Relaxed surfaces of Ta4Ga2C (Pbam)

Miller indices refer to the conventional cell with roughly a = 7.3 Å, b = 10.0 Å, c = 3.1 Å. A slab's termination, or an adsorbate's site, needn't be the most stable one. Unless it was free, the lattice is the bulk crystal's, which may come from another functional.

A (111) slab (8 C, 16 Ga and 32 Ta atoms), relaxed in RPBE:
56
Lattice="7.9419 0 0 1.2145 10.4179 0 0 0 25.3428" pbc="T T F"
Ta 4.575 3.485 7.78
Ta 1.945 2.227 7.894
Ga 7.187 2.552 8.066
Ta 9.125 10.246 8.113
Ga 2.85 8.034 8.281
C 7.25 9.258 8.366
C 2.685 4.106 8.453
Ga 6.247 5.5 8.599
Ta 8.219 7.365 8.596
Ta 5.177 0.814 8.77
Ga 3.815 10.352 9.072
Ta 5.548 8.279 9.205
Ta 3.625 5.745 9.434
Ta 0.899 4.478 9.565
Ta 3.375 2.744 10.233
Ta 0.627 1.475 10.323
Ta 7.963 9.464 10.614
Ga 1.77 7.235 10.855
Ta 7.065 6.502 11.123
Ga 5.922 2.006 11.168
C 1.516 3.271 11.3
C 6.084 8.452 11.293
Ga 5.14 4.553 11.449
Ta 4.003 0.038 11.461
Ga 2.562 9.676 11.859
Ta 4.295 7.439 11.993
Ta 2.497 5.007 12.211
Ta 7.683 3.771 12.419
Ta 2.128 1.942 12.924
Ta 7.314 0.705 13.131
Ta 6.731 8.691 13.35
Ga 8.463 6.454 13.484
Ga 4.671 1.16 13.894
Ta 5.808 5.674 13.882
C 0.353 2.441 14.042
C 4.942 7.678 14.05
Ga 3.889 3.706 14.174
Ta 3.961 9.629 14.219
Ga 1.314 8.895 14.487
Ta 3.063 6.666 14.729
Ta 1.242 4.237 15.02
Ta 6.436 2.968 15.11
Ta 0.97 1.234 15.777
Ta 7.401 10.385 15.908
Ta 5.478 7.851 16.137
Ga 7.21 5.779 16.271
Ta 4.634 4.899 16.573
Ga 3.564 0.213 16.744
Ta 2.807 8.765 16.747
C 7.126 1.607 16.889
C 3.776 6.872 16.976
Ga 8.176 8.096 17.062
Ta 1.9 5.884 17.23
Ga 2.624 3.161 17.276
Ta 7.866 3.485 17.448
Ta 5.237 2.227 17.562

A (111) slab with H added as an adsorbate (8 C, 16 Ga, 1 H and 32 Ta atoms), relaxed in RPBE with the first 28 atoms held:
57
Lattice="7.9419 0 0 1.2145 10.4179 0 0 0 25.3428" pbc="T T F"
Ta 4.575 3.485 6.53
Ta 1.945 2.227 6.644
Ga 7.187 2.552 6.816
Ta 9.125 10.246 6.863
Ga 2.85 8.034 7.031
C 7.25 9.258 7.116
C 2.685 4.106 7.203
Ga 6.247 5.5 7.349
Ta 8.219 7.365 7.346
Ta 5.177 0.814 7.52
Ga 3.815 10.352 7.822
Ta 5.548 8.279 7.955
Ta 3.625 5.745 8.184
Ta 0.899 4.478 8.315
Ta 3.375 2.744 8.983
Ta 0.627 1.475 9.073
Ta 7.963 9.464 9.364
Ga 1.77 7.235 9.605
Ga 5.922 2.006 9.918
Ta 7.065 6.502 9.873
C 6.084 8.452 10.043
C 1.516 3.271 10.05
Ta 4.003 0.038 10.211
Ga 5.14 4.553 10.199
Ga 2.562 9.676 10.609
Ta 4.295 7.439 10.743
Ta 2.497 5.007 10.961
Ta 7.683 3.771 11.169
Ta 2.129 1.939 11.668
Ta 7.317 0.703 11.883
Ta 6.728 8.692 12.1
Ga 8.457 6.454 12.232
Ga 4.682 1.156 12.647
Ta 5.801 5.673 12.626
C 0.361 2.444 12.796
C 4.937 7.678 12.802
Ga 3.904 3.692 12.901
Ta 3.963 9.628 12.974
Ga 1.31 8.896 13.244
Ta 3.058 6.674 13.47
Ta 1.263 4.249 13.76
Ta 6.454 2.977 13.862
Ta 0.957 1.218 14.516
Ta 7.405 10.384 14.672
Ta 5.474 7.847 14.889
Ga 7.213 5.764 14.987
Ta 4.616 4.899 15.303
Ga 3.563 0.239 15.486
Ta 2.802 8.747 15.502
C 7.153 1.613 15.638
C 3.752 6.859 15.712
Ga 2.693 3.034 15.817
Ga 8.175 8.074 15.812
Ta 1.878 5.85 16.067
Ta 7.914 3.521 16.242
Ta 5.301 2.252 16.332
H 0.855 4.855 17.4

A (111) slab with N added as an adsorbate (8 C, 16 Ga, 1 N and 32 Ta atoms), relaxed in RPBE with the first 28 atoms held:
57
Lattice="7.9419 0 0 1.2145 10.4179 0 0 0 25.3428" pbc="T T F"
Ta 4.575 3.485 6.53
Ta 1.945 2.227 6.644
Ga 7.187 2.552 6.816
Ta 9.125 10.246 6.863
Ga 2.85 8.034 7.031
C 7.25 9.258 7.116
C 2.685 4.106 7.203
Ga 6.247 5.5 7.349
Ta 8.219 7.365 7.346
Ta 5.177 0.814 7.52
Ga 3.815 10.352 7.822
Ta 5.548 8.279 7.955
Ta 3.625 5.745 8.184
Ta 0.899 4.478 8.315
Ta 3.375 2.744 8.983
Ta 0.627 1.475 9.073
Ta 7.963 9.464 9.364
Ga 1.77 7.235 9.605
Ga 5.922 2.006 9.918
Ta 7.065 6.502 9.873
C 6.084 8.452 10.043
C 1.516 3.271 10.05
Ta 4.003 0.038 10.211
Ga 5.14 4.553 10.199
Ga 2.562 9.676 10.609
Ta 4.295 7.439 10.743
Ta 2.497 5.007 10.961
Ta 7.683 3.771 11.169
Ta 2.137 1.948 11.689
Ta 7.315 0.709 11.878
Ta 6.715 8.706 12.102
Ga 8.465 6.499 12.205
Ta 5.809 5.684 12.615
Ga 4.674 1.169 12.668
C 0.356 2.428 12.81
C 4.928 7.675 12.797
Ga 3.901 3.767 13.026
Ta 3.954 9.626 12.976
Ga 1.308 8.9 13.258
Ta 3.059 6.647 13.476
Ta 1.237 4.262 13.676
Ta 6.451 2.972 13.837
Ta 0.912 1.205 14.536
Ta 7.375 10.357 14.688
Ga 7.278 5.803 14.868
Ta 5.453 7.821 14.879
Ga 3.501 0.111 15.547
Ta 2.76 8.731 15.533
Ta 4.791 4.904 15.622
C 7.073 1.627 15.656
C 3.739 6.848 15.725
Ga 8.14 8.06 15.843
Ga 2.52 3.137 15.915
Ta 1.889 5.814 15.957
Ta 5.135 2.184 16.309
Ta 7.616 3.581 16.318
N 5.8 3.877 17.141

A (111) slab with N added as an adsorbate (8 C, 16 Ga, 1 N and 32 Ta atoms), relaxed in RPBE with the first 28 atoms held:
57
Lattice="7.9419 0 0 1.2145 10.4179 0 0 0 25.3428" pbc="T T F"
Ta 4.575 3.485 6.53
Ta 1.945 2.227 6.644
Ga 7.187 2.552 6.816
Ta 9.125 10.246 6.863
Ga 2.85 8.034 7.031
C 7.25 9.258 7.116
C 2.685 4.106 7.203
Ga 6.247 5.5 7.349
Ta 8.219 7.365 7.346
Ta 5.177 0.814 7.52
Ga 3.815 10.352 7.822
Ta 5.548 8.279 7.955
Ta 3.625 5.745 8.184
Ta 0.899 4.478 8.315
Ta 3.375 2.744 8.983
Ta 0.627 1.475 9.073
Ta 7.963 9.464 9.364
Ga 1.77 7.235 9.605
Ga 5.922 2.006 9.918
Ta 7.065 6.502 9.873
C 6.084 8.452 10.043
C 1.516 3.271 10.05
Ta 4.003 0.038 10.211
Ga 5.14 4.553 10.199
Ga 2.562 9.676 10.609
Ta 4.295 7.439 10.743
Ta 2.497 5.007 10.961
Ta 7.683 3.771 11.169
Ta 2.126 1.948 11.696
Ta 7.316 0.712 11.884
Ta 6.729 8.689 12.1
Ga 8.466 6.461 12.24
Ga 4.685 1.168 12.635
Ta 5.816 5.677 12.619
C 0.349 2.446 12.816
C 4.929 7.673 12.801
Ga 3.877 3.723 12.924
Ta 3.977 9.638 12.977
Ga 1.32 8.898 13.243
Ta 3.063 6.676 13.477
Ta 1.239 4.257 13.762
Ta 6.426 2.972 13.859
Ta 0.923 1.21 14.542
Ta 7.379 10.349 14.656
Ta 5.494 7.833 14.884
Ga 7.205 5.731 14.988
Ta 4.599 4.876 15.297
Ga 3.55 0.193 15.506
Ta 2.803 8.723 15.504
C 7.097 1.6 15.631
C 3.76 6.851 15.701
Ga 8.179 8.041 15.801
Ga 2.664 3.031 15.874
Ta 1.88 5.785 16.17
Ta 5.262 2.201 16.346
Ta 7.904 3.511 16.313
N 1.332 4.373 17.402

A (110) slab (4 C, 8 Ga and 16 Ta atoms), relaxed in RPBE with the first 14 atoms held:
28
Lattice="3.1057 0 0 0 12.4012 0 0 0 26.1364" pbc="T T F"
Ga 0 9.643 6.161
Ga 0 7.102 6.958
Ta 1.553 11.436 7.608
Ga 0 1.312 7.685
Ta 0 4.22 8.101
Ta 0 9.081 8.989
Ta 1.553 6.479 9.216
C 1.553 4.308 9.554
C 1.553 10.509 9.554
Ta 1.553 2.124 9.889
Ta 0 11.914 10.147
Ta 0 4.444 11.073
Ga 0 7.242 11.391
Ta 1.553 9.523 11.532
Ga 0 1.561 12.106
Ga 0 11.355 12.924
Ta 1.553 3.402 13.505
Ga 0 5.689 13.646
Ta 0 8.468 13.937
Ta 0 0.992 14.857
Ta 1.553 10.796 15.164
C 1.553 2.416 15.408
C 1.553 8.611 15.436
Ta 1.553 6.426 15.845
Ta 0 3.802 16.093
Ta 0 8.705 16.888
Ta 1.553 1.502 17.314
Ga 0 11.624 17.349

A (110) slab (4 C, 8 Ga and 16 Ta atoms), relaxed in RPBE with the first 14 atoms held:
28
Lattice="3.1057 0 0 0 12.4012 0 0 0 26.1364" pbc="T T F"
Ta 1.553 1.512 6.335
Ga 0 11.635 6.296
Ta 0 8.71 6.749
Ta 0 3.808 7.561
Ta 1.553 6.43 7.806
C 1.553 2.423 8.246
C 1.553 8.619 8.2
Ta 1.553 10.804 8.481
Ta 0 0.997 8.789
Ta 0 8.481 9.697
Ga 0 5.683 10.014
Ta 1.553 3.402 10.155
Ga 0 11.362 10.728
Ga 0 1.562 11.532
Ta 1.553 9.529 12.131
Ga 0 7.233 12.229
Ta 0 4.436 12.565
Ta 0 11.932 13.498
Ta 1.553 2.121 13.79
C 1.553 4.294 14.078
C 1.553 10.519 14.084
Ta 1.553 6.476 14.411
Ta 0 9.085 14.652
Ta 0 4.227 15.534
Ga 0 1.303 15.981
Ta 1.553 11.431 16.035
Ga 0 7.098 16.672
Ga 0 9.635 17.481

A (110) slab with H added as an adsorbate (8 C, 16 Ga, 1 H and 32 Ta atoms), relaxed in RPBE with the first 28 atoms held:
57
Lattice="6.2115 0 0 0 12.4012 0 0 0 26.1364" pbc="T T F"
Ta 1.553 1.512 6.335
Ta 4.659 1.512 6.335
Ga 0 11.635 6.296
Ga 3.106 11.635 6.296
Ta 0 8.71 6.749
Ta 3.106 8.71 6.749
Ta 0 3.808 7.561
Ta 3.106 3.808 7.561
Ta 1.553 6.43 7.806
Ta 4.659 6.43 7.806
C 1.553 2.423 8.246
C 4.659 2.423 8.246
C 1.553 8.619 8.2
C 4.659 8.619 8.2
Ta 1.553 10.804 8.481
Ta 4.659 10.804 8.481
Ta 0 0.997 8.789
Ta 3.106 0.997 8.789
Ta 0 8.481 9.697
Ta 3.106 8.481 9.697
Ga 0 5.683 10.014
Ga 3.106 5.683 10.014
Ta 1.553 3.402 10.155
Ta 4.659 3.402 10.155
Ga 0 11.362 10.728
Ga 3.106 11.362 10.728
Ga 0 1.562 11.532
Ga 3.106 1.562 11.532
Ta 1.553 9.52 12.122
Ta 4.659 9.535 12.12
Ga 3.126 7.233 12.229
Ga 6.191 7.233 12.229
Ta 3.115 4.436 12.579
Ta 6.202 4.436 12.579
Ta 0.003 11.924 13.487
Ta 3.103 11.924 13.487
Ta 1.553 2.108 13.753
Ta 4.659 2.142 13.841
C 1.553 4.291 14.07
C 4.659 4.305 14.097
C 1.553 10.514 14.077
C 4.659 10.518 14.076
Ta 1.553 6.487 14.383
Ta 4.659 6.458 14.429
Ta 3.107 9.085 14.641
Ta 6.21 9.085 14.641
Ta 0.066 4.221 15.577
Ta 3.04 4.221 15.577
Ga 0.039 1.277 15.966
Ga 3.067 1.277 15.966
Ta 1.553 11.425 16.029
Ta 4.659 11.432 16.023
Ga 0.03 7.115 16.651
Ga 3.076 7.115 16.651
H 1.553 3.976 16.83
Ga 3.113 9.634 17.472
Ga 6.205 9.634 17.472

A (110) slab with H added as an adsorbate (8 C, 16 Ga, 1 H and 32 Ta atoms), relaxed in RPBE with the first 28 atoms held:
57
Lattice="6.2115 0 0 0 12.4012 0 0 0 26.1364" pbc="T T F"
Ga 0 9.643 6.161
Ga 3.106 9.643 6.161
Ga 0 7.102 6.958
Ga 3.106 7.102 6.958
Ta 1.553 11.436 7.608
Ta 4.659 11.436 7.608
Ga 0 1.312 7.685
Ga 3.106 1.312 7.685
Ta 0 4.22 8.101
Ta 3.106 4.22 8.101
Ta 0 9.081 8.989
Ta 3.106 9.081 8.989
Ta 1.553 6.479 9.216
Ta 4.659 6.479 9.216
C 1.553 4.308 9.554
C 4.659 4.308 9.554
C 1.553 10.509 9.554
C 4.659 10.509 9.554
Ta 1.553 2.124 9.889
Ta 4.659 2.124 9.889
Ta 0 11.914 10.147
Ta 3.106 11.914 10.147
Ta 0 4.444 11.073
Ta 3.106 4.444 11.073
Ga 0 7.242 11.391
Ga 3.106 7.242 11.391
Ta 1.553 9.523 11.532
Ta 4.659 9.523 11.532
Ga 0.005 1.559 12.107
Ga 3.101 1.559 12.107
Ga 3.12 11.348 12.93
Ga 6.197 11.348 12.93
Ta 1.553 3.414 13.508
Ta 4.659 3.393 13.5
Ga 3.128 5.686 13.637
Ga 6.189 5.686 13.637
Ta 0.003 8.464 13.948
Ta 3.103 8.464 13.948
Ta 0.002 0.994 14.853
Ta 3.104 0.994 14.853
Ta 1.553 10.804 15.157
Ta 4.659 10.77 15.193
C 1.553 2.417 15.406
C 4.659 2.412 15.404
C 4.659 8.592 15.418
C 1.553 8.604 15.457
Ta 1.553 6.384 15.776
Ta 4.659 6.436 15.853
Ta 3.107 3.804 16.081
Ta 6.21 3.804 16.081
Ta 0.015 8.728 16.917
Ta 3.091 8.728 16.917
Ta 1.553 1.518 17.317
Ta 4.659 1.523 17.319
Ga 0.009 11.657 17.341
Ga 3.097 11.657 17.341
H 1.553 8.686 18.161

A (110) slab with H added as an adsorbate (8 C, 16 Ga, 1 H and 32 Ta atoms), relaxed in RPBE with the first 28 atoms held:
57
Lattice="6.2115 0 0 0 12.4012 0 0 0 26.1364" pbc="T T F"
Ga 0 9.643 6.161
Ga 3.106 9.643 6.161
Ga 0 7.102 6.958
Ga 3.106 7.102 6.958
Ta 1.553 11.436 7.608
Ta 4.659 11.436 7.608
Ga 0 1.312 7.685
Ga 3.106 1.312 7.685
Ta 0 4.22 8.101
Ta 3.106 4.22 8.101
Ta 0 9.081 8.989
Ta 3.106 9.081 8.989
Ta 1.553 6.479 9.216
Ta 4.659 6.479 9.216
C 1.553 4.308 9.554
C 4.659 4.308 9.554
C 1.553 10.509 9.554
C 4.659 10.509 9.554
Ta 1.553 2.124 9.889
Ta 4.659 2.124 9.889
Ta 0 11.914 10.147
Ta 3.106 11.914 10.147
Ta 0 4.444 11.073
Ta 3.106 4.444 11.073
Ga 0 7.242 11.391
Ga 3.106 7.242 11.391
Ta 1.553 9.523 11.532
Ta 4.659 9.523 11.532
Ga 0 1.561 12.107
Ga 3.106 1.56 12.105
Ga 3.106 11.349 12.923
Ga 0 11.355 12.918
Ta 1.553 3.391 13.52
Ta 4.658 3.391 13.52
Ga 0 5.68 13.636
Ga 3.106 5.682 13.641
Ta 0 8.464 13.941
Ta 3.106 8.466 13.942
Ta 0 0.985 14.854
Ta 3.106 0.984 14.855
Ta 1.546 10.788 15.148
Ta 4.666 10.788 15.148
C 1.548 2.411 15.434
C 4.664 2.411 15.434
C 1.555 8.609 15.444
C 4.657 8.609 15.444
Ta 1.546 6.417 15.83
Ta 4.666 6.417 15.83
Ta 0 3.841 16.063
Ta 3.106 3.811 16.102
Ta 0 8.687 16.896
Ta 3.106 8.672 16.903
Ta 1.608 1.424 17.303
Ta 4.603 1.424 17.303
Ga 3.106 11.543 17.338
Ga 0 11.601 17.354
H 0 2.66 17.73

A (110) slab with H added as an adsorbate (8 C, 16 Ga, 1 H and 32 Ta atoms), relaxed in RPBE with the first 28 atoms held:
57
Lattice="6.2115 0 0 0 12.4012 0 0 0 26.1364" pbc="T T F"
Ta 1.553 1.512 6.335
Ta 4.659 1.512 6.335
Ga 0 11.635 6.296
Ga 3.106 11.635 6.296
Ta 0 8.71 6.749
Ta 3.106 8.71 6.749
Ta 0 3.808 7.561
Ta 3.106 3.808 7.561
Ta 1.553 6.43 7.806
Ta 4.659 6.43 7.806
C 1.553 2.423 8.246
C 4.659 2.423 8.246
C 1.553 8.619 8.2
C 4.659 8.619 8.2
Ta 1.553 10.804 8.481
Ta 4.659 10.804 8.481
Ta 0 0.997 8.789
Ta 3.106 0.997 8.789
Ta 0 8.481 9.697
Ta 3.106 8.481 9.697
Ga 0 5.683 10.014
Ga 3.106 5.683 10.014
Ta 1.553 3.402 10.155
Ta 4.659 3.402 10.155
Ga 0 11.362 10.728
Ga 3.106 11.362 10.728
Ga 0 1.562 11.532
Ga 3.106 1.562 11.532
Ta 1.553 9.527 12.123
Ta 4.659 9.527 12.123
Ga 0 7.233 12.234
Ga 3.106 7.234 12.228
Ta 0 4.439 12.575
Ta 3.106 4.436 12.567
Ta 0 11.922 13.478
Ta 3.106 11.93 13.492
Ta 1.546 2.115 13.797
Ta 4.666 2.115 13.797
C 1.55 4.304 14.093
C 4.661 4.304 14.093
C 1.556 10.519 14.076
C 4.655 10.519 14.076
Ta 1.558 6.482 14.415
Ta 4.653 6.482 14.415
Ta 0 9.097 14.647
Ta 3.106 9.091 14.645
Ta 3.106 4.206 15.536
Ta 0 4.174 15.568
Ga 3.106 1.29 15.962
Ta 1.508 11.467 16.013
Ta 4.703 11.467 16.013
Ga 0 1.409 16.118
Ga 0 7.114 16.644
Ga 3.106 7.133 16.672
H 0 3.03 17.106
Ga 3.106 9.685 17.45
Ga 0 9.655 17.491

A (110) slab with N added as an adsorbate (8 C, 16 Ga, 1 N and 32 Ta atoms), relaxed in RPBE with the first 28 atoms held:
57
Lattice="6.2115 0 0 0 12.4012 0 0 0 26.1364" pbc="T T F"
Ga 0 9.643 6.161
Ga 3.106 9.643 6.161
Ga 0 7.102 6.958
Ga 3.106 7.102 6.958
Ta 1.553 11.436 7.608
Ta 4.659 11.436 7.608
Ga 0 1.312 7.685
Ga 3.106 1.312 7.685
Ta 0 4.22 8.101
Ta 3.106 4.22 8.101
Ta 0 9.081 8.989
Ta 3.106 9.081 8.989
Ta 1.553 6.479 9.216
Ta 4.659 6.479 9.216
C 1.553 4.308 9.554
C 4.659 4.308 9.554
C 1.553 10.509 9.554
C 4.659 10.509 9.554
Ta 1.553 2.124 9.889
Ta 4.659 2.124 9.889
Ta 0 11.914 10.147
Ta 3.106 11.914 10.147
Ta 0 4.444 11.073
Ta 3.106 4.444 11.073
Ga 0 7.242 11.391
Ga 3.106 7.242 11.391
Ta 1.553 9.523 11.532
Ta 4.659 9.523 11.532
Ga 0 1.568 12.103
Ga 3.106 1.568 12.115
Ga 0 11.36 12.925
Ga 3.106 11.357 12.918
Ta 1.547 3.408 13.515
Ta 4.664 3.408 13.515
Ga 0 5.698 13.64
Ga 3.106 5.693 13.648
Ta 0 8.481 13.932
Ta 3.106 8.468 13.934
Ta 0 1.004 14.84
Ta 3.106 0.983 14.858
Ta 1.564 10.803 15.161
Ta 4.647 10.803 15.161
C 1.541 2.411 15.437
C 4.671 2.411 15.437
C 1.554 8.619 15.434
C 4.657 8.619 15.434
Ta 1.543 6.434 15.837
Ta 4.668 6.434 15.837
Ta 3.106 3.805 16.025
Ta 0 3.805 16.221
Ta 0 8.718 16.881
Ta 3.106 8.704 16.893
Ga 0 11.681 17.265
Ta 1.549 1.565 17.387
Ta 4.662 1.565 17.387
Ga 3.106 11.632 17.358
N 0 2.676 17.989

A (130) slab (6 C, 12 Ga and 24 Ta atoms), relaxed in RPBE:
42
Lattice="3.1057 0 0 0 24.1083 0 0 0 23.6986" pbc="T T F"
Ta 1.553 21.565 7.53
Ta 0 19.187 7.602
Ta 1.553 1.326 8.169
Ga 0 3.565 8.24
C 1.553 7.851 8.587
Ga 0 16.4 8.576
Ta 0 9.312 8.828
C 1.553 19.932 8.893
Ta 0 6.411 8.991
Ga 0 23.324 8.983
Ga 0 12.071 9.207
Ta 1.553 14.439 9.712
Ta 1.553 18.158 10.109
Ta 0 20.797 10.16
Ta 1.553 4.225 10.472
Ta 0 1.586 10.566
Ta 1.553 7.946 10.972
Ga 0 10.292 11.357
Ta 0 16.074 11.674
Ga 0 23.159 11.694
C 1.553 2.485 11.849
C 1.553 14.54 11.849
Ga 0 5.921 12.005
Ta 0 13.005 12.024
Ga 0 18.788 12.342
Ta 1.553 21.133 12.726
Ta 0 3.385 13.132
Ta 1.553 0.746 13.227
Ta 0 8.283 13.539
Ta 1.553 10.922 13.589
Ta 1.553 14.64 13.987
Ga 0 17.008 14.491
Ga 0 5.755 14.716
Ta 0 22.669 14.708
C 1.553 9.148 14.805
Ta 0 19.768 14.87
Ga 0 12.68 15.122
C 1.553 21.228 15.112
Ga 0 1.405 15.459
Ta 1.553 3.645 15.529
Ta 0 9.892 16.097
Ta 1.553 7.515 16.168

A (130) slab with H added as an adsorbate (12 C, 24 Ga, 1 H and 48 Ta atoms), relaxed in RPBE with the first 44 atoms held:
85
Lattice="6.2115 0 0 0 24.1083 0 0 0 23.6986" pbc="T T F"
Ta 1.553 21.565 6.28
Ta 4.659 21.565 6.28
Ta 0 19.187 6.352
Ta 3.106 19.187 6.352
Ta 1.553 1.326 6.919
Ta 4.659 1.326 6.919
Ga 0 3.565 6.99
Ga 3.106 3.565 6.99
C 1.553 7.851 7.337
C 4.659 7.851 7.337
Ga 0 16.4 7.326
Ga 3.106 16.4 7.326
Ta 0 9.312 7.578
Ta 3.106 9.312 7.578
C 1.553 19.932 7.643
C 4.659 19.932 7.643
Ta 0 6.411 7.741
Ta 3.106 6.411 7.741
Ga 0 23.324 7.733
Ga 3.106 23.324 7.733
Ga 0 12.071 7.957
Ga 3.106 12.071 7.957
Ta 1.553 14.439 8.462
Ta 4.659 14.439 8.462
Ta 1.553 18.158 8.859
Ta 4.659 18.158 8.859
Ta 0 20.797 8.91
Ta 3.106 20.797 8.91
Ta 1.553 4.225 9.222
Ta 4.659 4.225 9.222
Ta 0 1.586 9.316
Ta 3.106 1.586 9.316
Ta 1.553 7.946 9.722
Ta 4.659 7.946 9.722
Ga 0 10.292 10.107
Ga 3.106 10.292 10.107
Ta 0 16.074 10.424
Ta 3.106 16.074 10.424
Ga 0 23.159 10.444
Ga 3.106 23.159 10.444
C 1.553 2.485 10.599
C 4.659 2.485 10.599
C 1.553 14.54 10.599
C 4.659 14.54 10.599
Ga 0.011 5.921 10.745
Ga 3.095 5.921 10.745
Ta 0 13.004 10.771
Ta 3.105 13.004 10.771
Ga 0 18.787 11.092
Ga 3.106 18.787 11.092
Ta 1.553 21.133 11.475
Ta 4.659 21.132 11.476
Ta 0.001 3.386 11.877
Ta 3.105 3.386 11.877
Ta 1.553 0.743 11.97
Ta 4.659 0.753 11.991
Ta 0.001 8.28 12.3
Ta 3.105 8.28 12.3
Ta 1.553 10.907 12.326
Ta 4.659 10.922 12.395
Ta 4.659 14.647 12.735
Ta 1.553 14.654 12.733
Ga 3.11 17.012 13.244
Ga 6.207 17.012 13.244
Ga 3.177 5.745 13.433
Ga 6.14 5.745 13.433
C 4.659 9.109 13.548
Ta 3.107 22.672 13.459
Ta 6.21 22.672 13.459
C 1.553 9.14 13.591
Ta 0.001 19.77 13.623
Ta 3.105 19.77 13.623
Ga 0.026 12.7 13.849
Ga 3.08 12.7 13.849
C 1.553 21.233 13.86
C 4.659 21.231 13.859
Ga 0.032 1.421 14.209
Ga 3.073 1.421 14.209
Ta 4.659 3.626 14.287
Ta 1.553 3.701 14.28
Ta 1.553 7.387 14.841
Ta 4.659 7.524 14.937
Ta 0.014 9.907 14.864
Ta 3.092 9.907 14.864
H 1.553 10.518 15.951

A (130) slab with H added as an adsorbate (12 C, 24 Ga, 1 H and 48 Ta atoms), relaxed in RPBE with the first 44 atoms held:
85
Lattice="6.2115 0 0 0 24.1083 0 0 0 23.6986" pbc="T T F"
Ta 1.553 21.565 6.28
Ta 4.659 21.565 6.28
Ta 0 19.187 6.352
Ta 3.106 19.187 6.352
Ta 1.553 1.326 6.919
Ta 4.659 1.326 6.919
Ga 0 3.565 6.99
Ga 3.106 3.565 6.99
C 1.553 7.851 7.337
C 4.659 7.851 7.337
Ga 0 16.4 7.326
Ga 3.106 16.4 7.326
Ta 0 9.312 7.578
Ta 3.106 9.312 7.578
C 1.553 19.932 7.643
C 4.659 19.932 7.643
Ta 0 6.411 7.741
Ta 3.106 6.411 7.741
Ga 0 23.324 7.733
Ga 3.106 23.324 7.733
Ga 0 12.071 7.957
Ga 3.106 12.071 7.957
Ta 1.553 14.439 8.462
Ta 4.659 14.439 8.462
Ta 1.553 18.158 8.859
Ta 4.659 18.158 8.859
Ta 0 20.797 8.91
Ta 3.106 20.797 8.91
Ta 1.553 4.225 9.222
Ta 4.659 4.225 9.222
Ta 0 1.586 9.316
Ta 3.106 1.586 9.316
Ta 1.553 7.946 9.722
Ta 4.659 7.946 9.722
Ga 0 10.292 10.107
Ga 3.106 10.292 10.107
Ta 0 16.074 10.424
Ta 3.106 16.074 10.424
Ga 0 23.159 10.444
Ga 3.106 23.159 10.444
C 1.553 2.485 10.599
C 4.659 2.485 10.599
C 1.553 14.54 10.599
C 4.659 14.54 10.599
Ta 0 13.005 10.744
Ga 0 5.92 10.76
Ga 3.106 5.921 10.757
Ta 3.106 13.007 10.771
Ga 0 18.783 11.091
Ga 3.106 18.783 11.094
Ta 1.553 21.13 11.475
Ta 4.659 21.13 11.475
Ta 0 3.387 11.886
Ta 3.106 3.386 11.885
Ta 1.553 0.747 11.98
Ta 4.659 0.747 11.98
Ta 0 8.285 12.291
Ta 3.106 8.291 12.274
Ta 1.543 10.943 12.345
Ta 4.668 10.943 12.345
Ta 1.508 14.602 12.738
Ta 4.704 14.602 12.738
Ga 3.106 16.976 13.223
Ga 0 16.996 13.251
Ga 0 5.766 13.48
Ga 3.106 5.76 13.457
Ta 0 22.661 13.459
Ta 3.106 22.66 13.46
C 1.554 9.137 13.557
C 4.658 9.137 13.557
Ta 0 19.759 13.621
Ta 3.106 19.755 13.625
Ga 3.106 12.69 13.837
C 1.554 21.219 13.857
C 4.658 21.219 13.857
Ga 0 12.656 14.056
Ga 0 1.407 14.211
Ga 3.106 1.41 14.213
Ta 1.551 3.652 14.283
Ta 4.66 3.652 14.283
Ta 0 9.949 14.821
Ta 3.106 9.899 14.827
Ta 1.575 7.517 14.926
Ta 4.636 7.517 14.926
H 0 11.685 15.677

A (130) slab with N added as an adsorbate (12 C, 24 Ga, 1 N and 48 Ta atoms), relaxed in RPBE with the first 44 atoms held:
85
Lattice="6.2115 0 0 0 24.1083 0 0 0 23.6986" pbc="T T F"
Ta 1.553 21.565 6.28
Ta 4.659 21.565 6.28
Ta 0 19.187 6.352
Ta 3.106 19.187 6.352
Ta 1.553 1.326 6.919
Ta 4.659 1.326 6.919
Ga 0 3.565 6.99
Ga 3.106 3.565 6.99
C 1.553 7.851 7.337
C 4.659 7.851 7.337
Ga 0 16.4 7.326
Ga 3.106 16.4 7.326
Ta 0 9.312 7.578
Ta 3.106 9.312 7.578
C 1.553 19.932 7.643
C 4.659 19.932 7.643
Ta 0 6.411 7.741
Ta 3.106 6.411 7.741
Ga 0 23.324 7.733
Ga 3.106 23.324 7.733
Ga 0 12.071 7.957
Ga 3.106 12.071 7.957
Ta 1.553 14.439 8.462
Ta 4.659 14.439 8.462
Ta 1.553 18.158 8.859
Ta 4.659 18.158 8.859
Ta 0 20.797 8.91
Ta 3.106 20.797 8.91
Ta 1.553 4.225 9.222
Ta 4.659 4.225 9.222
Ta 0 1.586 9.316
Ta 3.106 1.586 9.316
Ta 1.553 7.946 9.722
Ta 4.659 7.946 9.722
Ga 0 10.292 10.107
Ga 3.106 10.292 10.107
Ta 0 16.074 10.424
Ta 3.106 16.074 10.424
Ga 0 23.159 10.444
Ga 3.106 23.159 10.444
C 1.553 2.485 10.599
C 4.659 2.485 10.599
C 1.553 14.54 10.599
C 4.659 14.54 10.599
Ga 0 5.923 10.773
Ga 3.106 5.92 10.76
Ta 0 13.007 10.783
Ta 3.106 13.001 10.769
Ga 0 18.784 11.092
Ga 3.106 18.786 11.092
Ta 1.552 21.131 11.475
Ta 4.659 21.131 11.475
Ta 0 3.388 11.883
Ta 3.106 3.379 11.885
Ta 1.55 0.747 11.98
Ta 4.662 0.747 11.98
Ta 0 8.284 12.308
Ta 3.106 8.28 12.293
Ta 1.54 10.946 12.343
Ta 4.671 10.946 12.343
Ta 1.53 14.658 12.733
Ta 4.682 14.658 12.733
Ga 3.106 17.005 13.241
Ga 0 17.021 13.253
Ga 3.106 5.733 13.444
Ta 3.106 22.659 13.448
Ga 0 5.757 13.493
Ta 0 22.667 13.462
C 1.541 9.139 13.573
C 4.671 9.139 13.573
Ta 0 19.766 13.621
Ta 3.106 19.759 13.625
Ga 3.106 12.741 13.824
C 1.553 21.223 13.858
C 4.658 21.223 13.858
Ga 0 12.699 13.965
Ga 0 1.391 14.226
Ga 3.106 1.394 14.209
Ta 1.55 3.626 14.271
Ta 4.661 3.626 14.271
Ta 3.106 10.017 14.739
Ta 0 9.901 14.892
Ta 1.59 7.504 14.952
Ta 4.621 7.504 14.952
N 0 8.193 15.986
